Relaxed surfaces of Sc3Rh4Zn (R-3m)

Miller indices refer to the conventional cell with roughly a = 4.5 Å, c = 22.0 Å. A slab's termination, or an adsorbate's site, needn't be the most stable one. Unless it was free, the lattice is the bulk crystal's, which may come from another functional.

A (11-20) slab (16 Rh, 12 Sc and 4 Zn atoms), relaxed in r2SCAN:
32
Lattice="7.7031 0 0 -2.5806 7.2785 0 0 0 21.5879" pbc="T T F"
Sc 0 0 7.368
Sc 4.985 1.845 7.413
Sc 0.137 5.434 7.413
Zn 2.561 3.639 7.471
Rh 2.496 0.906 7.593
Rh 0.025 2.688 7.587
Rh 5.097 4.59 7.587
Rh 2.626 6.373 7.593
Rh 6.382 0.91 9.628
Rh -1.259 6.368 9.628
Zn 3.852 0 9.671
Sc 1.367 1.855 9.699
Rh 3.863 2.723 9.685
Sc -1.29 3.639 9.681
Rh 1.259 4.556 9.685
Sc 3.755 5.423 9.699
Sc 0 0 11.907
Rh 2.55 0.917 11.903
Sc 5.046 1.784 11.889
Zn 2.561 3.639 11.917
Sc 0.077 5.495 11.889
Rh 2.573 6.362 11.903
Rh 0.031 2.729 11.96
Rh 5.091 4.55 11.96
Rh 6.388 0.951 14.001
Rh 3.917 2.733 13.995
Rh 1.206 4.545 13.995
Rh -1.265 6.328 14.001
Zn 3.852 0 14.117
Sc 1.427 1.794 14.175
Sc -1.29 3.639 14.22
Sc 3.695 5.484 14.175

A (11-20) slab with O added as an adsorbate (1 O, 16 Rh, 12 Sc and 4 Zn atoms), relaxed in r2SCAN with the first 16 atoms held:
33
Lattice="7.7031 0 0 -2.5806 7.2785 0 0 0 21.5879" pbc="T T F"
Sc 0 0 6.118
Sc 4.985 1.845 6.163
Zn 2.561 3.639 6.221
Sc 0.137 5.434 6.163
Rh 2.496 0.906 6.343
Rh 0.025 2.688 6.337
Rh 5.097 4.59 6.337
Rh 2.626 6.373 6.343
Zn 3.852 0 8.421
Rh 6.382 0.91 8.378
Sc 1.367 1.855 8.449
Rh 3.863 2.723 8.435
Sc -1.29 3.639 8.431
Rh 1.259 4.556 8.435
Sc 3.755 5.423 8.449
Rh -1.259 6.368 8.378
Rh 2.561 0.918 10.64
Sc 5.069 1.793 10.63
Zn 2.565 3.662 10.648
Sc 0.078 5.502 10.65
Rh 2.593 6.36 10.637
Sc 0 0.004 10.665
Rh 0.029 2.743 10.702
Rh 5.099 4.559 10.695
Rh 6.379 0.986 12.727
Rh 3.836 2.666 12.679
Rh 1.253 4.586 12.712
Zn 3.895 0.005 12.838
Rh -1.184 6.529 12.755
Sc 1.402 1.842 12.933
Sc 6.363 3.717 13.083
Sc 3.791 5.491 13.079
O 5.454 5.165 14.034

A (11-20) slab with CO added as an adsorbate (1 C, 1 O, 16 Rh, 12 Sc and 4 Zn atoms), relaxed in r2SCAN with the first 16 atoms held:
34
Lattice="7.7031 0 0 -2.5806 7.2785 0 0 0 21.5879" pbc="T T F"
Sc 0 0 6.118
Sc 4.985 1.845 6.163
Zn 2.561 3.639 6.221
Sc 0.137 5.434 6.163
Rh 2.496 0.906 6.343
Rh 0.025 2.688 6.337
Rh 5.097 4.59 6.337
Rh 2.626 6.373 6.343
Zn 3.852 0 8.421
Rh 6.382 0.91 8.378
Sc 1.367 1.855 8.449
Rh 3.863 2.723 8.435
Sc -1.29 3.639 8.431
Rh 1.259 4.556 8.435
Sc 3.755 5.423 8.449
Rh -1.259 6.368 8.378
Sc 5.06 1.763 10.618
Sc 0.071 5.5 10.635
Sc 5.124 7.269 10.649
Rh 2.56 0.949 10.678
Rh 0.021 2.728 10.717
Zn 2.545 3.635 10.672
Rh 5.07 4.509 10.729
Rh 2.573 6.347 10.653
Rh 6.355 0.946 12.734
Rh 1.152 4.563 12.747
Rh -1.295 6.326 12.737
Zn 1.235 7.263 12.838
Rh 3.805 2.767 12.916
Sc 3.667 5.507 12.935
Sc 1.347 1.774 12.962
Sc 6.391 3.661 12.965
C 3.897 2.754 14.761
O 3.966 2.715 15.915

A (11-20) slab with CO added as an adsorbate (1 C, 1 O, 16 Rh, 12 Sc and 4 Zn atoms), relaxed in r2SCAN with the first 16 atoms held:
34
Lattice="7.7031 0 0 -2.5806 7.2785 0 0 0 21.5879" pbc="T T F"
Sc 0 0 6.118
Sc 4.985 1.845 6.163
Zn 2.561 3.639 6.221
Sc 0.137 5.434 6.163
Rh 2.496 0.906 6.343
Rh 0.025 2.688 6.337
Rh 5.097 4.59 6.337
Rh 2.626 6.373 6.343
Zn 3.852 0 8.421
Rh 6.382 0.91 8.378
Sc 1.367 1.855 8.449
Rh 3.863 2.723 8.435
Sc -1.29 3.639 8.431
Rh 1.259 4.556 8.435
Sc 3.755 5.423 8.449
Rh -1.259 6.368 8.378
Sc 5.012 1.791 10.582
Sc 0.108 5.493 10.59
Sc 0.009 0.013 10.656
Rh 2.523 0.905 10.688
Rh 0.011 2.719 10.741
Zn 2.556 3.638 10.692
Rh 5.106 4.552 10.727
Rh 2.599 6.372 10.665
Rh 3.997 2.678 12.732
Rh 1.135 4.616 12.729
Rh 6.442 0.861 12.849
Rh -1.359 6.405 12.83
Zn 3.851 0.003 12.86
Sc 6.411 3.621 12.967
Sc 3.658 5.422 12.98
Sc 1.536 1.95 13.104
C 0.125 0.22 14.106
O 0.684 0.949 14.931

A (11-20) slab with CO added as an adsorbate (1 C, 1 O, 16 Rh, 12 Sc and 4 Zn atoms), relaxed in r2SCAN with the first 16 atoms held:
34
Lattice="7.7031 0 0 -2.5806 7.2785 0 0 0 21.5879" pbc="T T F"
Sc 0 0 6.118
Sc 4.985 1.845 6.163
Zn 2.561 3.639 6.221
Sc 0.137 5.434 6.163
Rh 2.496 0.906 6.343
Rh 0.025 2.688 6.337
Rh 5.097 4.59 6.337
Rh 2.626 6.373 6.343
Zn 3.852 0 8.421
Rh 6.382 0.91 8.378
Sc 1.367 1.855 8.449
Rh 3.863 2.723 8.435
Sc -1.29 3.639 8.431
Rh 1.259 4.556 8.435
Sc 3.755 5.423 8.449
Rh -1.259 6.368 8.378
Sc 5.031 1.786 10.605
Sc 0.091 5.493 10.606
Sc 0 0 10.673
Rh 2.539 0.904 10.663
Rh 0.008 2.732 10.725
Zn 2.561 3.639 10.677
Rh 5.115 4.547 10.725
Rh 2.584 6.375 10.663
Rh 4.006 2.668 12.738
Rh 1.117 4.611 12.738
Zn 3.852 0 12.872
Rh 6.518 0.832 12.891
Sc 1.494 1.907 12.933
Sc 3.628 5.372 12.932
Rh -1.394 6.448 12.891
Sc -1.29 3.639 12.998
C 7.7 0.001 14.307
O 5.122 7.275 15.49

A (01-18) slab (16 Rh, 12 Sc and 4 Zn atoms), relaxed in r2SCAN:
32
Lattice="4.4586 0 0 0 12.5989 0 0 0 21.7778" pbc="T T F"
Sc 0 2.967 7.398
Sc 0 6.281 7.448
Rh 2.229 4.701 7.642
Sc 0 9.557 7.589
Zn 0 12.546 7.588
Rh 2.229 1.417 7.68
Rh 2.229 7.892 7.731
Rh 2.229 11.065 7.743
Sc 2.229 3.127 9.712
Rh 0 4.735 9.704
Rh 0 7.855 9.714
Rh 0 1.558 9.75
Sc 2.229 6.365 9.84
Zn 2.229 9.441 9.826
Rh 0 10.97 9.809
Sc 2.229 12.501 9.784
Sc 0 9.342 11.938
Rh 2.229 1.55 12.027
Sc 0 3.206 11.994
Rh 2.229 4.737 11.969
Zn 0 6.266 11.951
Rh 2.229 7.852 12.064
Rh 2.229 10.972 12.074
Sc 0 12.58 12.066
Rh 0 4.642 14.035
Rh 0 7.815 14.047
Rh 0 1.691 14.098
Rh 0 11.006 14.136
Zn 2.229 3.161 14.19
Sc 2.229 6.15 14.189
Sc 2.229 9.427 14.329
Sc 2.229 0.141 14.38

A (01-18) slab with O added as an adsorbate (1 O, 32 Rh, 24 Sc and 8 Zn atoms), relaxed in r2SCAN with the first 32 atoms held:
65
Lattice="8.9172 0 0 0 12.5989 0 0 0 21.7778" pbc="T T F"
Sc 0 2.967 6.148
Sc 4.459 2.967 6.148
Sc 0 6.281 6.198
Sc 4.459 6.281 6.198
Sc 0 9.557 6.339
Sc 4.459 9.557 6.339
Zn 0 12.546 6.338
Zn 4.459 12.546 6.338
Rh 2.229 1.417 6.43
Rh 6.688 1.417 6.43
Rh 2.229 4.701 6.392
Rh 6.688 4.701 6.392
Rh 2.229 7.892 6.481
Rh 6.688 7.892 6.481
Rh 2.229 11.065 6.493
Rh 6.688 11.065 6.493
Rh 0 1.558 8.5
Rh 4.459 1.558 8.5
Sc 2.229 3.127 8.462
Sc 6.688 3.127 8.462
Rh 0 4.735 8.454
Rh 4.459 4.735 8.454
Rh 0 7.855 8.464
Rh 4.459 7.855 8.464
Sc 2.229 12.501 8.534
Sc 6.688 12.501 8.534
Sc 2.229 6.365 8.59
Sc 6.688 6.365 8.59
Zn 2.229 9.441 8.576
Zn 6.688 9.441 8.576
Rh 0 10.97 8.559
Rh 4.459 10.97 8.559
Sc 0.004 3.204 10.747
Sc 4.458 3.206 10.748
Rh 2.232 4.739 10.731
Rh 6.691 4.735 10.727
Zn 0.006 6.267 10.704
Zn 4.459 6.266 10.697
Sc 0.014 9.338 10.695
Sc 4.46 9.342 10.707
Rh 2.23 1.552 10.781
Rh 6.694 1.557 10.765
Rh 2.232 7.849 10.82
Rh 6.693 7.835 10.8
Rh 2.235 10.969 10.815
Rh 6.681 10.968 10.804
Sc 0.021 12.583 10.821
Sc 4.449 12.58 10.827
Rh 4.482 1.71 12.828
Rh 8.906 1.696 12.844
Rh 0.008 4.644 12.789
Rh 4.46 4.656 12.792
Rh 4.487 7.8 12.788
Rh 8.907 7.81 12.804
Rh 8.812 10.984 12.842
Zn 2.232 3.144 12.931
Zn 6.694 3.16 12.941
Sc 2.233 6.182 12.941
Sc 6.701 6.155 12.946
Rh 4.646 11.017 12.902
Sc 6.698 0.122 13.124
Sc 6.698 9.409 13.106
Sc 2.237 9.513 13.234
Sc 2.252 0.062 13.266
O 2.915 11.077 14.186

A (01-18) slab with O added as an adsorbate (1 O, 32 Rh, 24 Sc and 8 Zn atoms), relaxed in r2SCAN with the first 32 atoms held:
65
Lattice="8.9172 0 0 0 12.5989 0 0 0 21.7778" pbc="T T F"
Sc 0 2.967 6.148
Sc 4.459 2.967 6.148
Sc 0 6.281 6.198
Sc 4.459 6.281 6.198
Sc 0 9.557 6.339
Sc 4.459 9.557 6.339
Zn 0 12.546 6.338
Zn 4.459 12.546 6.338
Rh 2.229 1.417 6.43
Rh 6.688 1.417 6.43
Rh 2.229 4.701 6.392
Rh 6.688 4.701 6.392
Rh 2.229 7.892 6.481
Rh 6.688 7.892 6.481
Rh 2.229 11.065 6.493
Rh 6.688 11.065 6.493
Rh 0 1.558 8.5
Rh 4.459 1.558 8.5
Sc 2.229 3.127 8.462
Sc 6.688 3.127 8.462
Rh 0 4.735 8.454
Rh 4.459 4.735 8.454
Rh 0 7.855 8.464
Rh 4.459 7.855 8.464
Sc 2.229 12.501 8.534
Sc 6.688 12.501 8.534
Sc 2.229 6.365 8.59
Sc 6.688 6.365 8.59
Zn 2.229 9.441 8.576
Zn 6.688 9.441 8.576
Rh 0 10.97 8.559
Rh 4.459 10.97 8.559
Sc 0.001 3.205 10.747
Sc 4.458 3.205 10.747
Rh 2.229 4.738 10.73
Rh 6.688 4.736 10.727
Zn 0.002 6.265 10.699
Zn 4.457 6.265 10.699
Sc 0.005 9.338 10.698
Sc 4.453 9.338 10.698
Rh 2.229 1.56 10.771
Rh 6.688 1.554 10.765
Rh 2.229 7.84 10.809
Rh 6.688 7.835 10.801
Rh 2.229 10.969 10.81
Rh 6.688 10.97 10.824
Sc 0.017 12.58 10.825
Sc 4.442 12.58 10.825
Rh 4.483 1.7 12.836
Rh 8.892 1.7 12.836
Rh 0.001 4.651 12.791
Rh 4.457 4.651 12.791
Rh 4.479 7.804 12.792
Rh 8.897 7.804 12.792
Zn 2.229 3.147 12.927
Zn 6.688 3.161 12.941
Sc 2.229 6.169 12.943
Sc 6.688 6.154 12.948
Rh 4.598 11.002 12.893
Rh 8.778 11.002 12.893
Sc 6.688 0.12 13.131
Sc 6.688 9.415 13.111
Sc 2.229 0.103 13.247
Sc 2.229 9.483 13.197
O 2.229 11.079 14.268

A (01-18) slab with CO added as an adsorbate (1 C, 1 O, 32 Rh, 24 Sc and 8 Zn atoms), relaxed in r2SCAN with the first 32 atoms held:
66
Lattice="8.9172 0 0 0 12.5989 0 0 0 21.7778" pbc="T T F"
Sc 0 2.967 6.148
Sc 4.459 2.967 6.148
Sc 0 6.281 6.198
Sc 4.459 6.281 6.198
Sc 0 9.557 6.339
Sc 4.459 9.557 6.339
Zn 0 12.546 6.338
Zn 4.459 12.546 6.338
Rh 2.229 1.417 6.43
Rh 6.688 1.417 6.43
Rh 2.229 4.701 6.392
Rh 6.688 4.701 6.392
Rh 2.229 7.892 6.481
Rh 6.688 7.892 6.481
Rh 2.229 11.065 6.493
Rh 6.688 11.065 6.493
Rh 0 1.558 8.5
Rh 4.459 1.558 8.5
Sc 2.229 3.127 8.462
Sc 6.688 3.127 8.462
Rh 0 4.735 8.454
Rh 4.459 4.735 8.454
Rh 0 7.855 8.464
Rh 4.459 7.855 8.464
Sc 2.229 12.501 8.534
Sc 6.688 12.501 8.534
Sc 2.229 6.365 8.59
Sc 6.688 6.365 8.59
Zn 2.229 9.441 8.576
Zn 6.688 9.441 8.576
Rh 0 10.97 8.559
Rh 4.459 10.97 8.559
Sc 4.459 3.198 10.746
Rh 2.229 4.737 10.739
Rh 6.688 4.737 10.739
Zn 0 6.265 10.717
Zn 4.459 6.261 10.709
Sc 4.459 9.331 10.683
Sc 0 9.375 10.659
Rh 2.231 1.548 10.784
Rh 6.686 1.548 10.784
Sc 0 3.206 10.758
Rh 2.182 7.848 10.844
Rh 6.735 7.848 10.844
Rh 2.236 10.967 10.827
Rh 6.682 10.967 10.827
Sc 0 12.589 10.822
Sc 4.459 12.573 10.821
Rh 0 4.609 12.794
Rh 4.459 4.612 12.798
Rh 4.459 7.825 12.786
Rh 0 1.661 12.862
Rh 4.459 1.682 12.852
Rh 0 11.015 12.863
Rh 4.459 10.992 12.893
Zn 2.224 3.14 12.956
Zn 6.693 3.14 12.956
Sc 2.271 6.128 12.969
Sc 6.646 6.128 12.969
Rh 0 7.731 12.976
Sc 2.241 0.119 13.148
Sc 6.676 0.119 13.148
Sc 2.245 9.417 13.088
Sc 6.672 9.417 13.087
C 8.916 7.782 14.818
O 8.916 7.82 15.977

A (01-18) slab with CO added as an adsorbate (1 C, 1 O, 32 Rh, 24 Sc and 8 Zn atoms), relaxed in r2SCAN with the first 32 atoms held:
66
Lattice="8.9172 0 0 0 12.5989 0 0 0 21.7778" pbc="T T F"
Sc 0 2.967 6.148
Sc 4.459 2.967 6.148
Sc 0 6.281 6.198
Sc 4.459 6.281 6.198
Sc 0 9.557 6.339
Sc 4.459 9.557 6.339
Zn 0 12.546 6.338
Zn 4.459 12.546 6.338
Rh 2.229 1.417 6.43
Rh 6.688 1.417 6.43
Rh 2.229 4.701 6.392
Rh 6.688 4.701 6.392
Rh 2.229 7.892 6.481
Rh 6.688 7.892 6.481
Rh 2.229 11.065 6.493
Rh 6.688 11.065 6.493
Rh 0 1.558 8.5
Rh 4.459 1.558 8.5
Sc 2.229 3.127 8.462
Sc 6.688 3.127 8.462
Rh 0 4.735 8.454
Rh 4.459 4.735 8.454
Rh 0 7.855 8.464
Rh 4.459 7.855 8.464
Sc 2.229 12.501 8.534
Sc 6.688 12.501 8.534
Sc 2.229 6.365 8.59
Sc 6.688 6.365 8.59
Zn 2.229 9.441 8.576
Zn 6.688 9.441 8.576
Rh 0 10.97 8.559
Rh 4.459 10.97 8.559
Sc 4.462 3.204 10.744
Rh 2.232 4.732 10.731
Rh 6.689 4.743 10.737
Zn 0.008 6.259 10.688
Zn 4.462 6.264 10.698
Sc 4.456 9.342 10.697
Sc 0.025 9.35 10.669
Sc 8.915 0.014 10.79
Rh 2.231 1.558 10.78
Rh 6.685 1.552 10.782
Sc 8.915 3.216 10.762
Rh 2.219 7.845 10.844
Rh 6.709 7.852 10.834
Rh 6.705 10.969 10.845
Sc 4.46 12.576 10.808
Rh 2.22 10.981 10.862
Rh 4.461 1.694 12.843
Rh 4.456 4.626 12.79
Rh 8.907 4.665 12.803
Rh 0.04 7.83 12.844
Rh 4.486 7.794 12.801
Rh 8.911 1.661 12.857
Sc 2.251 6.148 12.944
Rh 0.065 10.932 12.909
Rh 4.494 11.033 12.893
Zn 2.214 3.152 12.956
Zn 6.7 3.153 12.961
Sc 6.663 6.147 12.974
Sc 2.25 0.132 13.122
Sc 6.675 0.125 13.144
Sc 6.645 9.415 13.145
Sc 2.412 9.402 13.312
C 0.05 9.327 14.167
O 0.987 9.402 14.992

A (11-20) slab (16 Rh, 12 Sc and 4 Zn atoms), relaxed in RPBE:
32
Lattice="7.8304 0 0 -2.6214 7.3965 0 0 0 21.696" pbc="T T F"
Sc 0 0 7.382
Sc 5.08 1.867 7.438
Zn 2.604 3.698 7.445
Sc 0.129 5.529 7.438
Rh 2.534 0.916 7.585
Rh 0.015 2.731 7.585
Rh 5.194 4.665 7.585
Rh 2.675 6.48 7.585
Zn 3.915 0 9.709
Rh 6.493 0.924 9.664
Sc 1.389 1.886 9.725
Rh 3.934 2.766 9.718
Sc -1.311 3.698 9.719
Rh 1.275 4.63 9.718
Sc 3.82 5.511 9.725
Rh -1.284 6.472 9.664
Sc 0 0 11.977
Rh 2.586 0.932 11.978
Sc 5.131 1.813 11.971
Rh 0.027 2.774 12.032
Zn 2.604 3.698 11.987
Rh 5.182 4.622 12.032
Sc 0.078 5.584 11.971
Rh 2.623 6.465 11.978
Rh 6.505 0.967 14.111
Rh 3.985 2.782 14.111
Rh 1.224 4.614 14.111
Rh -1.296 6.429 14.111
Zn 3.915 0 14.251
Sc 1.439 1.831 14.258
Sc -1.311 3.698 14.314
Sc 3.77 5.565 14.258

A (11-20) slab with H added as an adsorbate (1 H, 16 Rh, 12 Sc and 4 Zn atoms), relaxed in RPBE with the first 16 atoms held:
33
Lattice="7.8304 0 0 -2.6214 7.3965 0 0 0 21.696" pbc="T T F"
Sc 0 0 6.132
Sc 5.08 1.867 6.188
Zn 2.604 3.698 6.195
Sc 0.129 5.529 6.188
Rh 2.534 0.916 6.335
Rh 0.015 2.731 6.335
Rh 5.194 4.665 6.335
Rh 2.675 6.48 6.335
Rh 6.493 0.924 8.414
Rh -1.284 6.472 8.414
Zn 3.915 0 8.459
Sc 1.389 1.886 8.475
Rh 3.934 2.766 8.468
Sc -1.311 3.698 8.469
Rh 1.275 4.63 8.468
Sc 3.82 5.511 8.475
Rh 2.564 0.926 10.727
Sc 5.111 1.803 10.715
Zn 2.596 3.687 10.738
Sc 0.074 5.577 10.719
Rh 2.628 6.472 10.744
Sc 5.207 7.373 10.724
Rh 0.012 2.754 10.776
Rh 5.178 4.601 10.782
Rh 6.47 0.841 12.891
Rh 3.951 2.739 12.858
Rh 1.212 4.591 12.852
Rh -1.309 6.38 12.855
Sc 1.399 1.821 13.024
Sc 3.771 5.525 13.034
Zn 1.266 7.375 12.995
Sc 6.523 3.643 13.057
H -0.601 1.779 14.112

A (11-20) slab with H added as an adsorbate (1 H, 16 Rh, 12 Sc and 4 Zn atoms), relaxed in RPBE with the first 16 atoms held:
33
Lattice="7.8304 0 0 -2.6214 7.3965 0 0 0 21.696" pbc="T T F"
Sc 0 0 6.132
Sc 5.08 1.867 6.188
Zn 2.604 3.698 6.195
Sc 0.129 5.529 6.188
Rh 2.534 0.916 6.335
Rh 0.015 2.731 6.335
Rh 5.194 4.665 6.335
Rh 2.675 6.48 6.335
Rh 6.493 0.924 8.414
Rh -1.284 6.472 8.414
Zn 3.915 0 8.459
Sc 1.389 1.886 8.475
Rh 3.934 2.766 8.468
Sc -1.311 3.698 8.469
Rh 1.275 4.63 8.468
Sc 3.82 5.511 8.475
Sc 7.827 0.002 10.718
Rh 2.57 0.932 10.735
Sc 5.125 1.802 10.706
Zn 2.596 3.708 10.741
Sc 0.074 5.583 10.731
Rh 2.63 6.452 10.726
Rh 0.027 2.776 10.788
Rh 5.189 4.624 10.79
Rh 3.964 2.778 12.841
Rh 6.529 0.936 12.853
Rh 1.208 4.654 12.912
Rh -1.226 6.417 12.929
Zn 3.95 0.042 12.979
Sc 1.425 1.824 13.023
Sc 3.776 5.555 13.021
Sc 6.485 3.645 13.057
H -0.087 5.278 13.956

A (11-20) slab with H added as an adsorbate (1 H, 16 Rh, 12 Sc and 4 Zn atoms), relaxed in RPBE with the first 16 atoms held:
33
Lattice="7.8304 0 0 -2.6214 7.3965 0 0 0 21.696" pbc="T T F"
Sc 0 0 6.132
Sc 5.08 1.867 6.188
Zn 2.604 3.698 6.195
Sc 0.129 5.529 6.188
Rh 2.534 0.916 6.335
Rh 0.015 2.731 6.335
Rh 5.194 4.665 6.335
Rh 2.675 6.48 6.335
Rh 6.493 0.924 8.414
Rh -1.284 6.472 8.414
Zn 3.915 0 8.459
Sc 1.389 1.886 8.475
Rh 3.934 2.766 8.468
Sc -1.311 3.698 8.469
Rh 1.275 4.63 8.468
Sc 3.82 5.511 8.475
Sc 0 0 10.748
Rh 2.578 0.927 10.73
Sc 5.124 1.814 10.696
Zn 2.604 3.698 10.746
Sc 0.085 5.582 10.696
Rh 2.631 6.47 10.73
Rh 0.016 2.775 10.786
Rh 5.193 4.621 10.786
Rh 4.015 2.749 12.848
Rh 1.194 4.648 12.848
Rh 6.511 0.955 12.937
Rh -1.302 6.441 12.937
Zn 3.915 0 13.007
Sc 1.454 1.86 13.014
Sc 3.755 5.537 13.014
Sc -1.311 3.698 13.08
H 0 0 13.756
